Relaxed structures from a DFT study of interstitial Si at the C core of the basal 90° Shockley partial in SiC (P63mc)

They can include metastable forms and reference structures, such as a clean host or a free molecule. Learned potentials proposed many of the starting structures, and made any amorphous part.

The defect in the perfect supercell (C448Si449, charge +3, net moment 1 μB), relaxed in r2SCAN:
897
Lattice="18.6574 -20.1532 -1.5388 18.6574 20.1532 1.5388 0 0 12.3107" pbc="T T T"
Si 17.749 -17.613 0.044
C 17.77 -15.742 -0.005
Si 15.977 -15.102 0.002
Si 21.344 -15.077 0.025
C 15.992 -13.224 0
C 21.326 -13.211 0.004
Si 14.208 -12.589 0.001
Si 19.547 -12.579 0.005
Si 24.883 -12.589 0.001
C 14.215 -10.699 0
C 19.546 -10.696 0
C 24.876 -10.7 0
Si 10.66 -10.076 0.001
Si 15.989 -10.069 0.001
Si 21.324 -10.066 0.001
Si 26.656 -10.074 0
C 10.662 -8.189 0
C 15.992 -8.186 0.001
C 21.323 -8.185 0
C 26.653 -8.188 0
Si 7.112 -7.564 0
Si 12.439 -7.556 0.001
Si 17.768 -7.551 0.001
Si 23.1 -7.552 0
Si 28.429 -7.558 0
C 7.112 -5.667 0
C 12.44 -5.663 0
C 17.77 -5.661 0
C 23.099 -5.661 0
C 28.429 -5.663 0
Si 5.341 -5.055 0.002
Si 10.666 -5.041 0
Si 15.993 -5.036 0
Si 21.322 -5.035 0
Si 26.651 -5.038 0
Si 31.977 -5.046 0
C 5.34 -3.159 0.001
C 10.665 -3.151 0
C 26.652 -3.15 0
C 31.98 -3.152 0.001
C 15.993 -3.149 0
C 21.323 -3.149 0
Si 3.574 -2.557 0.016
Si 8.894 -2.524 0.001
Si 14.218 -2.519 0
Si 19.546 -2.517 0
Si 24.873 -2.518 0
Si 30.197 -2.523 0.001
C 3.582 -0.645 0.029
C 8.888 -0.627 0.001
C 14.216 -0.624 0
C 19.546 -0.624 0
C 24.875 -0.624 0
C 30.202 -0.626 0
C 35.493 -0.65 0.012
Si 5.37 -0.009 0.012
Si 10.671 -0.002 0
Si 15.995 0 0
Si 21.322 0 0
Si 26.647 -0.001 0
Si 31.968 -0.004 0.001
C 18.664 -18.273 1.536
C 15.104 -15.739 1.539
C 20.437 -15.736 1.54
Si 18.661 -15.103 1.545
C 13.326 -13.226 1.539
C 18.657 -13.226 1.538
C 23.99 -13.224 1.54
Si 16.877 -12.586 1.541
Si 22.22 -12.579 1.544
C 11.55 -10.701 1.539
C 16.881 -10.699 1.539
C 22.212 -10.694 1.54
Si 13.325 -10.074 1.54
Si 18.656 -10.068 1.54
Si 23.992 -10.069 1.539
C 7.998 -8.19 1.539
C 13.328 -8.188 1.539
C 18.658 -8.186 1.539
C 23.988 -8.186 1.539
C 29.318 -8.189 1.539
Si 9.775 -7.56 1.539
Si 15.103 -7.553 1.539
Si 20.434 -7.551 1.539
Si 25.765 -7.555 1.539
C 9.776 -5.664 1.539
C 15.105 -5.662 1.539
C 20.434 -5.66 1.539
C 25.764 -5.662 1.539
C 31.094 -5.665 1.539
Si 8.003 -5.045 1.54
Si 13.329 -5.038 1.539
Si 18.658 -5.035 1.539
Si 23.987 -5.036 1.539
Si 29.314 -5.042 1.539
C 8.001 -3.153 1.539
C 13.329 -3.15 1.539
C 29.316 -3.151 1.539
C 18.658 -3.149 1.539
C 23.987 -3.149 1.539
Si 6.233 -2.529 1.543
Si 11.556 -2.52 1.539
Si 16.882 -2.517 1.539
Si 22.21 -2.517 1.539
Si 27.536 -2.52 1.539
Si 32.859 -2.529 1.542
C 6.23 -0.629 1.545
C 11.552 -0.625 1.539
C 16.881 -0.624 1.539
C 22.21 -0.624 1.539
C 27.539 -0.625 1.539
C 32.86 -0.628 1.542
Si 8.014 -0.003 1.542
Si 13.332 -0.001 1.539
Si 18.658 0 1.539
Si 23.985 0 1.539
Si 29.309 -0.002 1.54
C 7.996 1.886 1.537
C 13.328 1.888 1.539
C 18.657 1.888 1.539
C 23.986 1.888 1.539
C 29.313 1.887 1.54
C 34.654 1.884 1.531
Si 9.782 2.52 1.538
Si 15.107 2.519 1.539
Si 20.434 2.519 1.539
Si 25.76 2.519 1.539
Si 31.079 2.522 1.543
C 4.446 4.416 1.543
C 9.774 4.413 1.538
C 15.104 4.414 1.539
C 20.434 4.414 1.539
C 25.764 4.414 1.539
C 31.092 4.414 1.54
Si 8.005 5.042 1.54
Si 13.33 5.037 1.539
Si 18.657 5.035 1.539
Si 23.985 5.036 1.539
Si 29.309 5.04 1.54
C 7.997 6.926 1.538
C 13.327 6.926 1.539
C 18.657 6.926 1.539
C 23.988 6.926 1.539
C 29.317 6.927 1.54
Si 11.553 7.557 1.539
Si 16.881 7.554 1.539
Si 22.21 7.554 1.539
Si 27.538 7.557 1.539
C 11.549 9.451 1.539
C 16.88 9.451 1.539
C 22.212 9.451 1.539
C 27.542 9.452 1.539
Si 13.326 10.072 1.539
Si 18.657 10.068 1.539
Si 23.989 10.07 1.539
C 13.325 11.963 1.539
C 18.657 11.963 1.539
C 23.99 11.963 1.539
Si 15.1 12.586 1.54
Si 20.435 12.583 1.54
C 15.101 14.486 1.54
C 20.435 14.489 1.539
Si 18.657 15.092 1.54
C 18.657 17.015 1.54
Si 16.853 17.595 1.544
Si 20.441 -17.623 1.56
C 0.898 -0.645 1.568
Si 2.681 -0.011 1.556
Si 34.615 -0.008 1.563
C 2.695 1.88 1.571
Si 4.477 2.527 1.558
Si 18.565 20.026 1.662
Si 17.756 -17.63 3.078
C 17.77 -15.742 3.078
Si 15.986 -15.107 3.078
Si 21.335 -15.101 3.078
C 15.992 -13.226 3.078
C 21.324 -13.222 3.078
Si 14.21 -12.59 3.078
Si 19.548 -12.585 3.078
Si 24.885 -12.588 3.078
C 14.216 -10.7 3.078
C 19.546 -10.699 3.078
C 24.877 -10.699 3.078
Si 10.66 -10.077 3.078
Si 15.99 -10.071 3.078
Si 21.323 -10.066 3.078
Si 26.656 -10.074 3.078
C 10.662 -8.189 3.078
C 15.992 -8.187 3.078
C 21.322 -8.185 3.078
C 26.653 -8.188 3.078
Si 7.111 -7.563 3.078
Si 12.439 -7.556 3.078
Si 17.768 -7.552 3.078
Si 23.1 -7.552 3.078
Si 28.429 -7.558 3.078
C 7.11 -5.665 3.078
C 12.44 -5.663 3.078
C 17.769 -5.661 3.078
C 23.099 -5.661 3.078
C 28.429 -5.663 3.078
Si 5.337 -5.049 3.079
Si 10.666 -5.041 3.078
Si 15.993 -5.036 3.078
Si 21.322 -5.035 3.078
Si 26.651 -5.038 3.078
Si 31.977 -5.047 3.079
C 5.335 -3.154 3.078
C 10.665 -3.151 3.078
C 26.652 -3.15 3.078
C 31.98 -3.154 3.079
C 15.993 -3.149 3.078
C 21.322 -3.149 3.078
Si 3.566 -2.532 3.084
Si 8.894 -2.523 3.079
Si 14.219 -2.518 3.078
Si 19.546 -2.517 3.078
Si 24.873 -2.518 3.078
Si 30.198 -2.523 3.079
C 3.559 -0.629 3.081
C 8.89 -0.626 3.079
C 14.217 -0.624 3.078
C 19.546 -0.624 3.078
C 24.874 -0.624 3.078
C 30.201 -0.626 3.079
C 35.535 -0.63 3.079
Si 5.347 -0.005 3.082
Si 10.671 -0.001 3.078
Si 15.995 0 3.078
Si 21.322 0 3.078
Si 26.647 -0.001 3.078
Si 31.967 -0.003 3.082
C 5.344 1.885 3.084
C 10.663 1.887 3.077
C 15.992 1.888 3.078
C 21.322 1.888 3.078
C 26.651 1.888 3.078
C 31.983 1.887 3.077
Si 7.126 2.522 3.082
Si 12.444 2.519 3.077
Si 17.77 2.519 3.078
Si 23.097 2.519 3.078
Si 28.422 2.52 3.079
Si 33.748 2.525 3.084
C 7.112 4.414 3.079
C 12.439 4.413 3.077
C 17.769 4.414 3.078
C 23.099 4.414 3.078
C 28.428 4.414 3.079
Si 5.345 5.048 3.083
Si 10.667 5.039 3.078
Si 15.993 5.036 3.078
Si 21.321 5.036 3.078
Si 26.648 5.038 3.078
Si 31.974 5.043 3.079
C 10.662 6.926 3.078
C 15.992 6.926 3.078
C 21.322 6.926 3.078
C 26.653 6.926 3.078
Si 8.89 7.56 3.078
Si 14.216 7.555 3.078
Si 19.546 7.553 3.078
Si 24.875 7.555 3.078
Si 30.202 7.56 3.078
C 8.884 9.452 3.078
C 14.215 9.451 3.078
C 19.546 9.451 3.078
C 24.877 9.451 3.078
Si 10.663 10.075 3.078
Si 15.992 10.07 3.078
Si 21.323 10.068 3.078
Si 26.654 10.073 3.078
C 15.991 11.963 3.078
C 21.323 11.963 3.078
Si 12.436 12.591 3.078
Si 17.767 12.585 3.078
Si 23.103 12.585 3.078
C 17.768 14.49 3.077
C 23.102 14.486 3.078
Si 15.984 15.097 3.081
Si 21.328 15.093 3.082
C 15.985 16.992 3.083
C 21.327 16.994 3.083
Si 19.554 17.598 3.098
C 18.664 -18.273 4.619
Si 20.441 -17.623 4.596
C 15.104 -15.739 4.617
C 20.437 -15.736 4.616
Si 18.661 -15.103 4.611
C 13.326 -13.226 4.617
C 18.657 -13.226 4.618
C 23.99 -13.224 4.616
Si 16.877 -12.586 4.615
Si 22.22 -12.579 4.612
C 11.55 -10.701 4.617
C 16.881 -10.699 4.617
C 22.212 -10.694 4.615
Si 13.325 -10.074 4.616
Si 18.656 -10.068 4.616
Si 23.992 -10.069 4.616
C 7.997 -8.19 4.617
C 13.328 -8.188 4.617
C 18.658 -8.186 4.617
C 23.988 -8.186 4.617
C 29.318 -8.189 4.617
Si 9.775 -7.559 4.616
Si 15.103 -7.553 4.616
Si 20.434 -7.551 4.617
Si 25.765 -7.555 4.617
C 9.775 -5.664 4.617
C 15.105 -5.662 4.617
C 20.434 -5.66 4.617
C 25.764 -5.662 4.617
C 31.093 -5.665 4.617
Si 8.002 -5.044 4.617
Si 13.329 -5.038 4.617
Si 18.658 -5.035 4.617
Si 23.987 -5.036 4.617
Si 29.314 -5.042 4.617
C 8 -3.152 4.617
C 13.329 -3.15 4.617
C 29.316 -3.152 4.617
C 18.658 -3.149 4.617
C 23.987 -3.149 4.617
Si 6.231 -2.526 4.617
Si 11.556 -2.52 4.617
Si 16.882 -2.517 4.617
Si 22.21 -2.517 4.617
Si 27.536 -2.52 4.617
Si 32.863 -2.526 4.617
C 0.894 -0.632 4.617
C 6.225 -0.628 4.617
C 11.553 -0.625 4.617
C 16.881 -0.624 4.617
C 22.21 -0.624 4.617
C 27.538 -0.625 4.617
C 32.868 -0.627 4.617
Si 2.673 -0.006 4.617
Si 8.009 -0.003 4.617
Si 13.333 -0.001 4.617
Si 18.658 0 4.617
Si 23.985 0 4.617
Si 29.308 -0.001 4.617
Si 34.634 -0.006 4.617
C 2.673 1.885 4.617
C 8.005 1.886 4.617
C 13.327 1.888 4.617
C 18.657 1.888 4.617
C 23.986 1.888 4.617
C 29.317 1.888 4.617
C 34.649 1.885 4.617
Si 4.458 2.525 4.617
Si 9.785 2.52 4.617
Si 15.107 2.519 4.617
Si 20.434 2.519 4.617
Si 25.759 2.519 4.617
Si 31.087 2.522 4.617
C 4.446 4.415 4.617
C 9.776 4.413 4.617
C 15.104 4.414 4.617
C 20.434 4.414 4.617
C 25.763 4.414 4.617
C 31.095 4.414 4.617
Si 8.007 5.042 4.617
Si 13.33 5.037 4.617
Si 18.657 5.036 4.617
Si 23.985 5.036 4.617
Si 29.311 5.04 4.617
C 7.998 6.927 4.617
C 13.327 6.926 4.617
C 18.657 6.926 4.617
C 23.988 6.926 4.617
C 29.318 6.926 4.617
Si 11.553 7.557 4.617
Si 16.881 7.553 4.617
Si 22.21 7.554 4.617
Si 27.538 7.557 4.617
C 11.549 9.451 4.617
C 16.88 9.45 4.617
C 22.212 9.451 4.616
C 27.542 9.451 4.617
Si 13.326 10.072 4.617
Si 18.657 10.068 4.617
Si 23.989 10.07 4.617
C 13.325 11.962 4.617
C 18.657 11.962 4.616
C 23.99 11.962 4.617
Si 15.1 12.586 4.617
Si 20.435 12.584 4.617
C 15.1 14.485 4.618
C 20.434 14.485 4.618
Si 18.656 15.095 4.62
C 18.654 16.993 4.621
Si 16.873 17.618 4.62
Si 18.646 20.142 4.642
Si 17.749 -17.613 6.112
Si 21.344 -15.077 6.131
Si 3.566 -2.532 6.149
C 5.344 1.885 6.149
Si 33.748 2.525 6.15
Si 5.345 5.048 6.15
C 17.77 -15.742 6.161
Si 15.977 -15.102 6.154
C 15.992 -13.224 6.156
C 21.326 -13.211 6.152
Si 14.208 -12.589 6.155
Si 19.547 -12.579 6.151
Si 24.883 -12.589 6.154
C 14.215 -10.699 6.156
C 19.546 -10.696 6.155
C 24.876 -10.7 6.156
Si 10.66 -10.076 6.155
Si 15.989 -10.069 6.154
Si 21.324 -10.066 6.154
Si 26.656 -10.074 6.156
C 10.662 -8.189 6.155
C 15.992 -8.186 6.155
C 21.323 -8.185 6.155
C 26.653 -8.188 6.155
Si 7.111 -7.563 6.155
Si 12.439 -7.556 6.155
Si 17.769 -7.551 6.155
Si 23.1 -7.552 6.155
Si 28.429 -7.558 6.155
C 7.11 -5.665 6.155
C 12.44 -5.663 6.155
C 17.77 -5.661 6.155
C 23.099 -5.661 6.155
C 28.429 -5.664 6.155
Si 5.338 -5.049 6.154
Si 10.666 -5.041 6.155
Si 15.993 -5.036 6.155
Si 21.322 -5.035 6.155
Si 26.651 -5.038 6.156
Si 31.977 -5.047 6.155
C 5.335 -3.154 6.155
C 10.665 -3.151 6.155
C 26.652 -3.15 6.155
C 31.98 -3.154 6.154
C 15.993 -3.149 6.155
C 21.322 -3.149 6.155
Si 8.894 -2.523 6.155
Si 14.219 -2.518 6.155
Si 19.546 -2.517 6.155
Si 24.873 -2.518 6.155
Si 30.198 -2.523 6.155
C 3.559 -0.629 6.153
C 8.89 -0.626 6.154
C 14.217 -0.624 6.155
C 19.546 -0.624 6.155
C 24.874 -0.624 6.155
C 30.201 -0.626 6.155
C 35.535 -0.63 6.154
Si 5.347 -0.005 6.151
Si 10.671 -0.001 6.155
Si 15.995 0 6.155
Si 21.322 0 6.155
Si 26.647 -0.001 6.155
Si 31.967 -0.003 6.152
C 10.663 1.887 6.157
C 15.992 1.888 6.155
C 21.322 1.888 6.155
C 26.651 1.888 6.155
C 31.983 1.887 6.157
Si 7.126 2.522 6.152
Si 12.444 2.519 6.156
Si 17.77 2.519 6.155
Si 23.097 2.519 6.155
Si 28.422 2.52 6.154
C 7.112 4.414 6.155
C 12.439 4.413 6.156
C 17.769 4.414 6.155
C 23.099 4.414 6.155
C 28.428 4.414 6.155
Si 10.667 5.039 6.156
Si 15.993 5.036 6.155
Si 21.321 5.036 6.155
Si 26.648 5.038 6.155
Si 31.974 5.043 6.155
C 10.662 6.926 6.156
C 15.992 6.926 6.155
C 21.322 6.926 6.155
C 26.653 6.926 6.155
Si 8.89 7.56 6.155
Si 14.216 7.555 6.155
Si 19.546 7.553 6.155
Si 24.875 7.555 6.155
Si 30.202 7.56 6.155
C 8.884 9.452 6.156
C 14.214 9.45 6.155
C 19.546 9.451 6.155
C 24.877 9.451 6.155
Si 10.662 10.075 6.156
Si 15.991 10.069 6.155
Si 21.323 10.068 6.155
Si 26.653 10.073 6.155
C 15.991 11.961 6.155
C 21.324 11.962 6.155
Si 12.436 12.591 6.155
Si 17.766 12.583 6.155
Si 23.102 12.587 6.155
C 17.766 14.484 6.155
C 23.101 14.487 6.155
Si 15.986 15.101 6.155
Si 21.327 15.1 6.155
C 15.988 16.997 6.155
C 21.325 16.998 6.155
Si 19.55 17.617 6.155
Si 20.499 -17.515 7.546
C 18.702 -18.259 7.7
C 15.097 -15.734 7.693
C 20.443 -15.694 7.689
Si 18.649 -15.083 7.684
C 13.324 -13.224 7.694
C 18.656 -13.217 7.694
C 23.987 -13.227 7.696
Si 16.873 -12.579 7.692
Si 22.219 -12.577 7.692
C 11.549 -10.7 7.694
C 16.88 -10.696 7.694
C 22.212 -10.694 7.694
Si 13.323 -10.072 7.694
Si 18.656 -10.066 7.694
Si 23.992 -10.069 7.694
C 7.998 -8.19 7.694
C 13.327 -8.187 7.694
C 18.658 -8.185 7.694
C 23.988 -8.186 7.694
C 29.318 -8.189 7.694
Si 9.775 -7.559 7.694
Si 15.103 -7.553 7.694
Si 20.434 -7.55 7.694
Si 25.765 -7.555 7.694
C 9.776 -5.664 7.694
C 15.105 -5.662 7.694
C 20.434 -5.66 7.694
C 25.764 -5.662 7.694
C 31.094 -5.665 7.694
Si 8.003 -5.045 7.693
Si 13.329 -5.038 7.694
Si 18.658 -5.035 7.694
Si 23.987 -5.036 7.694
Si 29.314 -5.042 7.694
C 8.001 -3.153 7.694
C 13.329 -3.15 7.694
C 29.316 -3.151 7.694
C 18.658 -3.149 7.694
C 23.987 -3.149 7.694
Si 6.233 -2.529 7.69
Si 11.556 -2.52 7.694
Si 16.882 -2.517 7.694
Si 22.21 -2.517 7.694
Si 27.536 -2.52 7.694
Si 32.859 -2.529 7.692
C 0.898 -0.645 7.665
C 6.23 -0.629 7.688
C 11.552 -0.625 7.694
C 16.881 -0.624 7.694
C 22.21 -0.624 7.694
C 27.539 -0.625 7.694
C 32.86 -0.628 7.691
Si 2.681 -0.011 7.678
Si 8.014 -0.003 7.691
Si 13.332 -0.001 7.694
Si 18.658 0 7.694
Si 23.985 0 7.694
Si 29.309 -0.002 7.694
Si 34.615 -0.008 7.67
C 2.695 1.88 7.662
C 7.996 1.886 7.696
C 13.328 1.888 7.695
C 18.657 1.888 7.694
C 23.986 1.888 7.694
C 29.313 1.887 7.693
C 34.654 1.884 7.703
Si 4.477 2.527 7.675
Si 9.782 2.52 7.695
Si 15.107 2.519 7.694
Si 20.434 2.519 7.694
Si 25.76 2.519 7.694
Si 31.079 2.522 7.69
C 4.446 4.416 7.691
C 9.774 4.413 7.695
C 15.104 4.414 7.694
C 20.434 4.414 7.694
C 25.764 4.414 7.694
C 31.092 4.414 7.693
Si 8.005 5.042 7.693
Si 13.33 5.037 7.694
Si 18.657 5.035 7.694
Si 23.985 5.036 7.694
Si 29.309 5.04 7.694
C 7.997 6.926 7.695
C 13.327 6.926 7.695
C 18.657 6.926 7.694
C 23.988 6.926 7.694
C 29.317 6.927 7.694
Si 11.553 7.557 7.694
Si 16.881 7.553 7.694
Si 22.21 7.554 7.694
Si 27.538 7.557 7.694
C 11.549 9.451 7.695
C 16.88 9.45 7.694
C 22.212 9.451 7.694
C 27.542 9.452 7.694
Si 13.326 10.072 7.694
Si 18.657 10.068 7.694
Si 23.989 10.07 7.694
C 13.325 11.962 7.694
C 18.657 11.962 7.694
C 23.99 11.962 7.694
Si 15.1 12.586 7.693
Si 20.435 12.584 7.693
C 15.1 14.485 7.693
C 20.434 14.485 7.693
Si 18.656 15.095 7.691
C 18.654 16.993 7.69
Si 16.873 17.618 7.691
Si 18.646 20.142 7.669
Si 19.458 -18.92 9.233
Si 17.599 -17.539 9.233
C 17.754 -15.709 9.233
Si 15.955 -15.08 9.233
Si 21.342 -15.075 9.233
C 15.986 -13.212 9.233
C 21.326 -13.212 9.233
Si 14.202 -12.582 9.233
Si 19.546 -12.577 9.233
Si 24.883 -12.589 9.233
C 14.213 -10.696 9.233
C 19.546 -10.695 9.233
C 24.876 -10.7 9.233
Si 10.66 -10.076 9.233
Si 15.989 -10.068 9.233
Si 21.325 -10.066 9.233
Si 26.656 -10.074 9.233
C 10.662 -8.189 9.233
C 15.992 -8.186 9.233
C 21.323 -8.185 9.233
C 26.653 -8.188 9.233
Si 7.112 -7.564 9.233
Si 12.439 -7.556 9.233
Si 17.768 -7.551 9.233
Si 23.101 -7.552 9.233
Si 28.429 -7.558 9.233
C 7.112 -5.667 9.233
C 12.44 -5.663 9.233
C 17.77 -5.661 9.233
C 23.099 -5.661 9.233
C 28.429 -5.663 9.233
Si 5.341 -5.055 9.231
Si 10.666 -5.041 9.233
Si 15.993 -5.036 9.233
Si 21.322 -5.035 9.233
Si 26.651 -5.038 9.233
Si 31.977 -5.046 9.233
C 5.34 -3.159 9.232
C 10.665 -3.151 9.233
C 26.652 -3.15 9.233
C 31.98 -3.152 9.233
C 15.993 -3.149 9.233
C 21.323 -3.149 9.233
Si 3.574 -2.557 9.217
Si 8.894 -2.524 9.232
Si 14.218 -2.519 9.233
Si 19.546 -2.517 9.233
Si 24.873 -2.518 9.233
Si 30.197 -2.523 9.233
C 3.582 -0.645 9.205
C 8.888 -0.627 9.233
C 14.216 -0.624 9.233
C 19.546 -0.624 9.233
C 24.875 -0.624 9.233
C 30.202 -0.626 9.233
C 35.493 -0.65 9.222
Si 5.37 -0.009 9.222
Si 10.671 -0.002 9.233
Si 15.995 0 9.233
Si 21.322 0 9.233
Si 26.647 -0.001 9.233
Si 31.968 -0.004 9.232
C 5.32 1.881 9.234
C 10.663 1.887 9.233
C 15.993 1.888 9.233
C 21.322 1.888 9.233
C 26.651 1.888 9.233
C 31.971 1.886 9.23
Si 7.123 2.524 9.235
Si 12.444 2.519 9.233
Si 17.77 2.519 9.233
Si 23.097 2.519 9.233
Si 28.421 2.52 9.233
Si 33.72 2.533 9.219
C 7.107 4.413 9.234
C 12.439 4.413 9.233
C 17.769 4.414 9.233
C 23.099 4.414 9.233
C 28.428 4.414 9.233
Si 5.342 5.047 9.226
Si 10.667 5.039 9.233
Si 15.993 5.036 9.233
Si 21.321 5.036 9.233
Si 26.648 5.038 9.233
Si 31.966 5.047 9.232
C 10.662 6.926 9.233
C 15.992 6.926 9.233
C 21.323 6.926 9.233
C 26.653 6.926 9.233
Si 8.889 7.56 9.233
Si 14.217 7.555 9.233
Si 19.546 7.553 9.233
Si 24.874 7.555 9.233
Si 30.2 7.562 9.233
C 8.884 9.452 9.233
C 14.215 9.451 9.233
C 19.546 9.451 9.233
C 24.877 9.451 9.233
Si 10.663 10.075 9.233
Si 15.992 10.07 9.233
Si 21.323 10.068 9.233
Si 26.653 10.073 9.233
C 15.991 11.963 9.233
C 21.323 11.963 9.233
Si 12.436 12.591 9.233
Si 17.767 12.585 9.233
Si 23.103 12.585 9.232
C 17.768 14.49 9.233
C 23.102 14.486 9.232
Si 15.984 15.097 9.23
Si 21.328 15.093 9.228
C 15.985 16.992 9.228
C 21.327 16.994 9.228
Si 19.554 17.598 9.213
Si 18.565 20.026 10.649
C 18.702 -18.259 10.766
C 15.097 -15.734 10.773
C 20.443 -15.694 10.777
Si 18.649 -15.083 10.782
C 13.324 -13.224 10.772
C 18.656 -13.217 10.772
C 23.987 -13.227 10.771
Si 16.873 -12.579 10.774
Si 22.219 -12.577 10.775
C 11.549 -10.7 10.772
C 16.88 -10.696 10.772
C 22.212 -10.694 10.772
Si 13.323 -10.072 10.773
Si 18.656 -10.066 10.773
Si 23.992 -10.069 10.772
C 7.998 -8.19 10.772
C 13.327 -8.187 10.772
C 18.658 -8.185 10.772
C 23.988 -8.186 10.772
C 29.318 -8.189 10.772
Si 9.775 -7.56 10.772
Si 15.103 -7.553 10.772
Si 20.434 -7.55 10.772
Si 25.765 -7.555 10.772
C 9.776 -5.664 10.772
C 15.105 -5.662 10.772
C 20.434 -5.66 10.772
C 25.764 -5.662 10.772
C 31.094 -5.664 10.772
Si 8.003 -5.046 10.772
Si 13.329 -5.038 10.772
Si 18.658 -5.035 10.772
Si 23.987 -5.036 10.772
Si 29.314 -5.042 10.772
C 8.001 -3.153 10.772
C 13.329 -3.15 10.772
C 29.316 -3.151 10.772
C 18.658 -3.149 10.772
C 23.987 -3.149 10.772
Si 6.233 -2.532 10.772
Si 11.556 -2.52 10.772
Si 16.882 -2.517 10.772
Si 22.21 -2.517 10.772
Si 27.535 -2.52 10.772
Si 32.856 -2.526 10.772
C 0.926 -0.599 10.772
C 6.224 -0.629 10.772
C 11.552 -0.625 10.772
C 16.881 -0.624 10.772
C 22.21 -0.624 10.772
C 27.539 -0.625 10.772
C 32.87 -0.625 10.772
Si 2.818 -0.131 10.772
Si 8.013 -0.004 10.772
Si 13.332 -0.001 10.772
Si 18.658 0 10.772
Si 23.985 0 10.772
Si 29.308 -0.002 10.772
Si 34.634 -0.004 10.772
C 2.572 1.855 10.772
C 7.996 1.885 10.772
C 13.328 1.888 10.772
C 18.657 1.888 10.772
C 23.986 1.888 10.772
C 29.314 1.887 10.772
C 34.596 1.886 10.772
Si 4.49 2.533 10.772
Si 9.783 2.52 10.772
Si 15.107 2.519 10.772
Si 20.434 2.519 10.772
Si 25.76 2.519 10.772
Si 31.079 2.523 10.772
C 4.434 4.405 10.772
C 9.773 4.413 10.772
C 15.104 4.414 10.772
C 20.434 4.414 10.772
C 25.764 4.414 10.772
C 31.092 4.415 10.772
Si 8.004 5.043 10.772
Si 13.33 5.037 10.772
Si 18.657 5.035 10.772
Si 23.985 5.036 10.772
Si 29.308 5.041 10.772
C 7.996 6.926 10.772
C 13.327 6.926 10.772
C 18.657 6.926 10.772
C 23.988 6.926 10.772
C 29.317 6.927 10.772
Si 11.553 7.557 10.772
Si 16.881 7.554 10.772
Si 22.21 7.554 10.772
Si 27.537 7.557 10.772
C 11.549 9.451 10.772
C 16.88 9.451 10.772
C 22.212 9.451 10.772
C 27.542 9.452 10.772
Si 13.327 10.072 10.772
Si 18.657 10.068 10.772
Si 23.989 10.07 10.772
C 13.325 11.963 10.772
C 18.657 11.963 10.772
C 23.99 11.963 10.772
Si 15.1 12.586 10.771
Si 20.435 12.583 10.771
C 15.101 14.486 10.771
C 20.435 14.489 10.771
Si 18.657 15.092 10.771
C 18.657 17.015 10.771
Si 16.853 17.595 10.766
Si 20.499 -17.515 10.921
C 5.32 1.881 12.31
C 10.663 1.887 12.31
C 15.993 1.888 12.311
C 21.322 1.888 12.311
C 26.651 1.888 12.311
C 31.971 1.886 12.314
Si 7.123 2.524 12.309
Si 12.444 2.519 12.311
Si 17.77 2.519 12.311
Si 23.097 2.519 12.311
Si 28.421 2.52 12.312
Si 33.72 2.533 12.325
C 7.107 4.413 12.31
C 12.439 4.413 12.311
C 17.769 4.414 12.311
C 23.099 4.414 12.311
C 28.428 4.414 12.311
Si 5.342 5.047 12.318
Si 10.667 5.039 12.311
Si 15.993 5.036 12.311
Si 21.321 5.036 12.311
Si 26.648 5.038 12.311
Si 31.966 5.047 12.313
C 10.662 6.926 12.311
C 15.992 6.926 12.311
C 21.323 6.926 12.311
C 26.653 6.926 12.311
Si 8.889 7.56 12.311
Si 14.217 7.555 12.311
Si 19.546 7.553 12.311
Si 24.874 7.555 12.311
Si 30.2 7.562 12.312
C 8.884 9.452 12.311
C 14.215 9.451 12.311
C 19.546 9.451 12.311
C 24.877 9.451 12.311
Si 10.663 10.075 12.311
Si 15.992 10.07 12.311
Si 21.323 10.068 12.311
Si 26.654 10.073 12.311
C 15.991 11.963 12.311
C 21.324 11.963 12.311
Si 12.436 12.591 12.311
Si 17.767 12.584 12.311
Si 23.103 12.585 12.311
C 17.768 14.49 12.311
C 23.104 14.488 12.311
Si 15.982 15.094 12.311
Si 21.329 15.088 12.311
C 15.984 16.994 12.311
C 21.33 17.005 12.311
Si 19.554 17.562 12.311
